Relaxed structures from a DFT study of the etch step (*O)2SiF2 + HF(g) + HF(g) → (*O)SiF3 + *OH + HF(g) (HF breaking the Si-O back bond, with a second HF as the proton's relay) on α-quartz SiO2(0001) with 9.7 geminal silanols per nm²

They can include metastable forms and reference structures, such as a clean host or a free molecule. Learned potentials proposed many of the starting structures, and made any amorphous part.

A slab (F3H27O82Si35), relaxed in r2SCAN+rVV10 with the first 56 atoms held:
147
Lattice="12.8783 0 0 -6.4392 11.153 0 0 0 27.5" pbc="T T F"
O 4.898 0.035 6
H 0.004 0.703 6.009
O 0.299 1.628 6
H 8.283 2.296 6.009
O 8.578 3.221 6
H 3.683 3.89 6.009
O 3.978 4.815 6
H -0.916 5.483 6.009
O -0.621 6.408 6
H 7.363 7.076 6.009
O 7.658 8.001 6
H 2.764 8.669 6.009
O 3.058 9.595 6
H -1.836 10.263 6.009
H 6.634 0.006 6.192
H 2.035 1.599 6.192
H 10.314 3.192 6.192
H 5.714 4.786 6.192
H 1.115 6.379 6.192
H -3.484 7.972 6.192
H 4.794 9.565 6.192
O 7.541 0.274 6.441
O 2.942 1.867 6.441
O -1.658 3.46 6.441
O 6.621 5.053 6.441
O 2.022 6.647 6.441
O -2.578 8.24 6.441
O 5.701 9.833 6.441
Si 4.106 0.968 7.098
Si -0.493 2.562 7.098
Si 7.786 4.155 7.098
Si 3.187 5.748 7.098
Si -1.413 7.341 7.098
Si 6.866 8.935 7.098
Si 2.267 10.528 7.098
O 9.677 0.513 7.697
O 5.077 2.107 7.697
O 0.478 3.7 7.697
O 8.757 5.293 7.697
O 4.157 6.887 7.697
O -0.442 8.48 7.697
O -5.042 10.073 7.697
O -0.869 1.538 8.291
O 7.41 3.131 8.291
O 2.81 4.724 8.291
O -1.789 6.317 8.291
O 6.49 7.911 8.291
O 1.891 9.504 8.291
O -2.709 11.097 8.291
Si 10.744 0.739 8.89
Si 6.144 2.333 8.89
Si 1.545 3.926 8.89
Si -3.054 5.519 8.89
Si 5.225 7.113 8.89
Si 0.625 8.706 8.89
Si -3.974 10.299 8.89
O 6.711 0.92 9.424
O 2.028 2.52 9.525
O 10.278 4.108 9.511
O 5.68 5.685 9.483
O 1.071 7.284 9.498
O -3.469 8.889 9.476
O 4.797 10.485 9.506
O 10.036 1.573 10.077
O 5.462 3.147 10.103
O 0.82 4.755 10.071
O 9.152 6.386 10.098
O 4.553 7.954 10.096
O -0.062 9.546 10.081
O -4.658 11.125 10.099
Si -0.084 11.059 10.625
Si 1.716 1.464 10.714
Si 9.979 3.056 10.705
Si 5.39 4.649 10.69
Si 0.765 6.238 10.691
Si -3.755 7.883 10.704
Si 4.492 9.446 10.708
O 4.862 0.224 11.131
O 0.239 1.663 11.333
O 3.914 4.837 11.322
O 3.017 9.668 11.33
O 8.513 3.263 11.354
O -0.686 6.445 11.375
O 7.705 8.205 11.399
O 7.413 0.092 11.831
O -1.772 3.26 11.844
O 6.514 4.893 11.824
O 1.888 6.441 11.829
O -2.624 8.136 11.845
O 2.807 1.629 11.901
O 5.6 9.653 11.875
Si 4.18 0.944 12.405
Si -0.47 2.558 12.483
Si 7.807 4.188 12.485
Si 3.192 5.741 12.455
Si -1.37 7.363 12.517
Si 2.303 10.581 12.462
Si 6.858 8.925 12.568
O 9.773 0.556 12.96
O 0.599 3.652 12.99
O 8.89 5.264 12.995
O 4.223 6.844 12.98
O -0.308 8.454 13.049
O 5.148 2.05 13.053
H -2.586 10.072 13.159
O -5.112 9.97 13.443
O -2.48 10.952 13.54
O 6.434 7.866 13.69
O -0.878 1.679 13.772
O 7.336 3.335 13.771
O 2.776 4.883 13.757
O -1.875 6.555 13.812
O 1.901 9.7 13.757
Si 10.726 0.802 14.259
Si 6.13 2.396 14.297
Si 1.51 4.028 14.272
Si -3.066 5.561 14.305
Si 5.157 7.088 14.283
Si 0.673 8.801 14.294
O -2.196 4.303 14.858
O 4.953 10.638 14.88
O 6.94 1.161 14.954
O 2.26 2.795 15.012
O 5.852 5.814 14.978
O 1.407 7.539 14.984
Si -4.73 9.913 15.005
H 10.276 3.463 15.15
H 4.534 9.797 15.142
H 6.559 0.291 15.185
H -0.367 4.753 15.229
H 5.445 4.964 15.231
H 0.981 6.68 15.183
F -3.347 9.185 15.231
H 8.903 1.549 15.311
O 9.862 1.715 15.308
H 1.798 2.01 15.323
H 4.252 3.046 15.323
O 0.592 4.941 15.266
H 3.328 7.844 15.294
O 4.287 8.017 15.308
O 5.208 3.219 15.371
H 7.931 6.161 15.354
O 8.892 6.237 15.442
H -1.141 9.594 15.358
O -0.183 9.71 15.357
F 1.825 0.217 15.591
F 7.147 9.165 15.945

A slab (F3H27O82Si35), relaxed in r2SCAN+rVV10 with the first 56 atoms held:
147
Lattice="12.8783 0 0 -6.4392 11.153 0 0 0 27.5" pbc="T T F"
O 4.898 0.035 6
H 0.004 0.703 6.009
O 0.299 1.628 6
H 8.283 2.296 6.009
O 8.578 3.221 6
H 3.683 3.89 6.009
O 3.978 4.815 6
H -0.916 5.483 6.009
O -0.621 6.408 6
H 7.363 7.076 6.009
O 7.658 8.001 6
H 2.764 8.669 6.009
O 3.058 9.595 6
H -1.836 10.263 6.009
H 6.634 0.006 6.192
H 2.035 1.599 6.192
H 10.314 3.192 6.192
H 5.714 4.786 6.192
H 1.115 6.379 6.192
H -3.484 7.972 6.192
H 4.794 9.565 6.192
O 7.541 0.274 6.441
O 2.942 1.867 6.441
O -1.658 3.46 6.441
O 6.621 5.053 6.441
O 2.022 6.647 6.441
O -2.578 8.24 6.441
O 5.701 9.833 6.441
Si 4.106 0.968 7.098
Si -0.493 2.562 7.098
Si 7.786 4.155 7.098
Si 3.187 5.748 7.098
Si -1.413 7.341 7.098
Si 6.866 8.935 7.098
Si 2.267 10.528 7.098
O 9.677 0.513 7.697
O 5.077 2.107 7.697
O 0.478 3.7 7.697
O 8.757 5.293 7.697
O 4.157 6.887 7.697
O -0.442 8.48 7.697
O -5.042 10.073 7.697
O -0.869 1.538 8.291
O 7.41 3.131 8.291
O 2.81 4.724 8.291
O -1.789 6.317 8.291
O 6.49 7.911 8.291
O 1.891 9.504 8.291
O -2.709 11.097 8.291
Si 10.744 0.739 8.89
Si 6.144 2.333 8.89
Si 1.545 3.926 8.89
Si -3.054 5.519 8.89
Si 5.225 7.113 8.89
Si 0.625 8.706 8.89
Si -3.974 10.299 8.89
O 6.661 0.916 9.456
O 2.033 2.52 9.523
O 10.288 4.108 9.505
O 5.685 5.686 9.477
O 1.07 7.28 9.492
O -3.474 8.881 9.457
O 4.792 10.485 9.508
O 10.039 1.577 10.079
O 5.462 3.159 10.094
O 0.828 4.752 10.076
O 9.138 6.381 10.088
O 4.559 7.953 10.1
O -0.057 9.541 10.086
O -4.643 11.128 10.105
Si 1.739 1.466 10.718
Si 9.998 3.061 10.704
Si 5.408 4.657 10.691
Si 0.774 6.237 10.689
Si -3.751 7.88 10.691
Si 4.508 9.445 10.713
Si -0.089 11.043 10.66
O 4.877 0.138 11.263
O 0.265 1.659 11.345
O 3.939 4.85 11.339
O 8.542 3.282 11.371
O -0.672 6.429 11.382
O 7.712 8.204 11.391
O 3.04 9.657 11.355
O 7.448 0.097 11.826
O -1.743 3.264 11.832
O 6.545 4.918 11.809
O 1.905 6.454 11.818
O -2.608 8.118 11.806
O 2.838 1.653 11.897
O 5.622 9.669 11.87
Si 4.214 1.02 12.443
Si -0.445 2.568 12.481
Si 7.846 4.24 12.478
Si 3.209 5.766 12.454
Si -1.355 7.387 12.494
Si 2.327 10.586 12.471
Si 6.885 8.944 12.56
O 5.264 2.165 12.903
O 9.801 0.554 12.975
O 0.628 3.664 12.978
O 8.932 5.325 12.97
O 4.227 6.881 12.979
O -0.258 8.468 12.986
O -5.083 9.996 13.42
O 3.895 0.107 13.749
O 6.448 7.892 13.686
O -0.858 1.705 13.778
O 7.382 3.425 13.797
O 2.785 4.926 13.767
O -1.839 6.614 13.824
O 1.897 9.723 13.775
H -1.885 10.605 14.011
Si 6.148 2.477 14.231
Si 10.745 0.835 14.273
Si 1.526 4.052 14.265
Si -3.038 5.618 14.292
Si 5.165 7.129 14.279
Si 0.667 8.81 14.268
O -2.177 4.354 14.845
O 6.937 1.22 14.887
O 4.964 10.689 14.937
O 2.286 2.83 15.011
O 5.835 5.854 14.994
O 1.331 7.566 15.043
Si -4.685 9.964 14.975
H 10.291 3.509 15.124
H 0.944 6.668 15.149
H 6.514 0.405 15.201
H 4.22 3.056 15.235
H -0.368 4.767 15.203
O 0.591 4.964 15.247
H 5.416 5.001 15.213
F -3.28 9.293 15.239
H 4.553 9.834 15.16
H 8.909 1.622 15.272
O 9.869 1.776 15.289
H 1.86 2.002 15.258
O 5.174 3.247 15.293
H 7.957 6.219 15.347
H 3.344 7.89 15.308
O 4.298 8.074 15.297
O -0.253 9.763 15.258
O 8.918 6.298 15.426
F 1.762 0.267 15.584
H -0.902 9.327 15.82
F 7.218 9.165 15.905

A slab (F3H27O82Si35), relaxed in r2SCAN+rVV10 with the first 56 atoms held:
147
Lattice="12.8783 0 0 -6.4392 11.153 0 0 0 27.5" pbc="T T F"
O 4.898 0.035 6
H 0.004 0.703 6.009
O 0.299 1.628 6
H 8.283 2.296 6.009
O 8.578 3.222 6
H 3.683 3.89 6.009
O 3.978 4.815 6
H -0.916 5.483 6.009
O -0.621 6.408 6
H 7.363 7.076 6.009
O 7.658 8.001 6
H 2.764 8.669 6.009
O 3.058 9.595 6
H -1.836 10.263 6.009
H 6.634 0.006 6.192
H 2.035 1.599 6.192
H 10.314 3.192 6.192
H 5.714 4.786 6.192
H 1.115 6.379 6.192
H -3.484 7.972 6.192
H 4.794 9.565 6.192
O 7.541 0.274 6.441
O 2.942 1.867 6.441
O -1.658 3.46 6.441
O 6.621 5.054 6.441
O 2.022 6.647 6.441
O -2.578 8.24 6.441
O 5.701 9.833 6.441
Si 4.106 0.968 7.098
Si -0.493 2.562 7.098
Si 7.786 4.155 7.098
Si 3.186 5.748 7.098
Si -1.413 7.342 7.098
Si 6.866 8.935 7.098
Si 2.267 10.528 7.098
O 9.677 0.514 7.697
O 5.077 2.107 7.697
O 0.478 3.7 7.697
O 8.757 5.293 7.697
O 4.157 6.887 7.697
O -0.442 8.48 7.697
O -5.042 10.073 7.697
O -0.869 1.538 8.291
O 7.41 3.131 8.291
O 2.81 4.724 8.291
O -1.789 6.317 8.291
O 6.49 7.911 8.291
O 1.891 9.504 8.291
O -2.709 11.097 8.291
Si 10.744 0.739 8.89
Si 6.144 2.333 8.89
Si 1.545 3.926 8.89
Si -3.054 5.519 8.89
Si 5.224 7.113 8.89
Si 0.625 8.706 8.89
Si -3.974 10.299 8.89
O 6.629 0.914 9.478
O 2.042 2.522 9.516
O 10.298 4.105 9.496
O 5.707 5.697 9.484
O 1.085 7.291 9.507
O -3.48 8.886 9.478
O 4.789 10.47 9.475
O 10.05 1.572 10.085
O 5.475 3.166 10.099
O 0.855 4.766 10.089
O 9.144 6.381 10.093
O 4.498 7.933 10.071
O -0.067 9.542 10.087
O -4.653 11.138 10.088
Si 1.739 1.468 10.708
Si 10.004 3.063 10.696
Si 5.434 4.664 10.695
Si 0.821 6.251 10.715
Si -3.747 7.878 10.712
Si 4.446 9.429 10.663
Si -0.119 11.036 10.682
O 4.852 0.114 11.312
O 0.262 1.689 11.318
O 8.545 3.283 11.348
O 2.968 9.685 11.26
O 3.973 4.856 11.353
O -0.611 6.453 11.434
O 7.715 8.191 11.423
O -1.75 3.275 11.837
O 6.567 4.919 11.819
O 1.972 6.473 11.832
O -2.587 8.105 11.813
O 5.519 9.601 11.843
O 7.412 0.107 11.853
O 2.834 1.662 11.892
Si 2.316 10.586 12.433
Si 4.178 1.001 12.476
Si -0.441 2.585 12.463
Si 7.867 4.228 12.476
Si 3.272 5.779 12.478
Si -1.335 7.4 12.532
Si 6.878 9.044 12.513
O 9.805 0.547 12.93
O 5.219 2.123 12.991
O 0.628 3.679 12.974
O 8.956 5.299 12.984
O 4.331 6.862 13.008
O -5.131 10.316 13.026
O -0.263 8.49 13.064
H -5.659 10.892 13.598
O -0.831 1.67 13.74
O 1.963 9.681 13.726
O 3.88 0.074 13.771
O 7.41 3.373 13.768
O 2.822 4.903 13.767
O -1.827 6.595 13.839
O 6.497 8.126 13.784
Si 10.753 0.811 14.226
Si 6.176 2.459 14.26
Si 1.539 4.057 14.252
Si -2.999 5.569 14.302
Si 5.273 7.208 14.287
Si 0.746 8.789 14.291
O -2.095 4.306 14.805
O 6.948 1.205 14.931
O 4.989 10.661 14.868
O 2.245 2.792 15.002
O 6.025 5.948 14.962
O 1.44 7.516 15.004
H 10.367 3.479 15.119
H 1.021 6.637 15.136
F -3.222 9.095 15.12
H 4.571 9.814 15.11
Si -3.167 10.655 15.111
H 6.545 0.369 15.223
H -0.347 4.775 15.185
H 5.61 5.096 15.191
H 8.932 1.599 15.255
O 9.894 1.739 15.266
H 4.316 3.151 15.308
O 5.271 3.321 15.319
O 0.615 4.959 15.252
H 8.003 6.192 15.345
H 3.391 7.834 15.313
O 4.338 8.055 15.332
H 1.701 2.121 15.427
O -0.05 9.72 15.385
F 1.847 0.08 15.481
O 8.958 6.122 15.498
H -0.332 9.327 16.214
F -2.27 11.114 16.324

A slab (F3H27O82Si35), relaxed in r2SCAN+rVV10 with the first 56 atoms held:
147
Lattice="12.8783 0 0 -6.4392 11.153 0 0 0 27.5" pbc="T T F"
O 4.898 0.035 6
H 0.004 0.703 6.009
O 0.299 1.628 6
H 8.283 2.296 6.009
O 8.578 3.221 6
H 3.683 3.89 6.009
O 3.978 4.815 6
H -0.916 5.483 6.009
O -0.621 6.408 6
H 7.363 7.076 6.009
O 7.658 8.001 6
H 2.764 8.669 6.009
O 3.058 9.595 6
H -1.836 10.263 6.009
H 6.634 0.006 6.192
H 2.035 1.599 6.192
H 10.314 3.192 6.192
H 5.714 4.786 6.192
H 1.115 6.379 6.192
H -3.484 7.972 6.192
H 4.794 9.565 6.192
O 7.541 0.274 6.441
O 2.942 1.867 6.441
O -1.658 3.46 6.441
O 6.621 5.053 6.441
O 2.022 6.647 6.441
O -2.578 8.24 6.441
O 5.701 9.833 6.441
Si 4.106 0.968 7.098
Si -0.493 2.562 7.098
Si 7.786 4.155 7.098
Si 3.187 5.748 7.098
Si -1.413 7.341 7.098
Si 6.866 8.935 7.098
Si 2.267 10.528 7.098
O 9.677 0.513 7.697
O 5.077 2.107 7.697
O 0.478 3.7 7.697
O 8.757 5.293 7.697
O 4.157 6.887 7.697
O -0.442 8.48 7.697
O -5.042 10.073 7.697
O -0.869 1.538 8.291
O 7.41 3.131 8.291
O 2.81 4.724 8.291
O -1.789 6.317 8.291
O 6.49 7.911 8.291
O 1.891 9.504 8.291
O -2.709 11.097 8.291
Si 10.744 0.739 8.89
Si 6.144 2.333 8.89
Si 1.545 3.926 8.89
Si -3.054 5.519 8.89
Si 5.225 7.113 8.89
Si 0.625 8.706 8.89
Si -3.974 10.299 8.89
O 6.61 0.915 9.495
O 2.021 2.503 9.477
O 10.293 4.104 9.496
O 5.69 5.689 9.475
O 1.082 7.288 9.511
O -3.47 8.88 9.454
O 4.803 10.486 9.501
O 10.028 1.571 10.073
O 5.463 3.171 10.086
O 0.836 4.75 10.08
O 9.142 6.378 10.088
O 4.574 7.953 10.107
O -0.064 9.542 10.088
O -4.626 11.126 10.117
Si 1.759 1.478 10.696
Si 9.993 3.058 10.691
Si 5.417 4.662 10.692
Si 0.781 6.235 10.702
Si -3.739 7.878 10.69
Si 4.527 9.448 10.71
Si -0.09 11.029 10.704
O 3.949 4.851 11.341
O 4.905 0.081 11.408
O 0.3 1.664 11.359
O 8.538 3.293 11.351
O -0.668 6.436 11.383
O 7.717 8.193 11.378
O 3.062 9.649 11.353
O 7.492 0.097 11.821
O 2.906 1.742 11.809
O -1.75 3.242 11.821
O 6.553 4.93 11.812
O -2.603 8.117 11.809
O 1.901 6.417 11.85
O 5.648 9.682 11.86
Si 4.243 1.113 12.454
Si -0.444 2.573 12.472
Si 7.87 4.265 12.463
Si 3.206 5.722 12.479
Si -1.341 7.399 12.499
Si 6.896 8.932 12.549
Si 2.362 10.58 12.475
O 5.334 2.249 12.85
O 8.963 5.35 12.932
O 9.849 0.541 12.97
O 0.589 3.712 12.956
O 4.203 6.833 13.043
O -0.242 8.475 12.989
O -5.046 9.948 13.429
O 6.434 7.878 13.66
O -0.831 1.716 13.784
O 7.445 3.46 13.802
O 2.802 4.817 13.765
O -1.819 6.618 13.828
O 1.944 9.713 13.775
O 3.869 0.378 13.862
Si 6.221 2.483 14.197
Si 10.783 0.824 14.273
Si 1.488 4.029 14.257
Si -3.028 5.627 14.274
Si 5.173 7.123 14.305
Si 0.683 8.834 14.269
H 3.282 0.936 14.393
O 6.99 1.204 14.816
O -2.181 4.351 14.828
O 5.027 10.685 14.933
O 2.15 2.711 14.973
O 5.874 5.874 15.04
O 1.388 7.578 15.005
Si -4.614 9.833 14.971
H 6.573 0.352 15.06
H 10.282 3.513 15.111
F -3.175 9.212 15.134
H -0.372 4.767 15.217
H 5.486 5.003 15.238
H 0.953 6.726 15.201
H -1.164 9.657 15.246
H 4.606 9.837 15.169
H 8.935 1.583 15.264
O 9.894 1.746 15.294
H 4.313 3.069 15.259
O 5.263 3.242 15.293
O 0.593 4.926 15.28
H 7.951 6.189 15.333
H 3.363 7.926 15.308
O 4.323 8.085 15.319
O -0.206 9.779 15.271
O 8.911 6.302 15.396
H 1.575 2.124 15.475
F 1.85 0.115 15.635
F 7.329 8.994 15.9
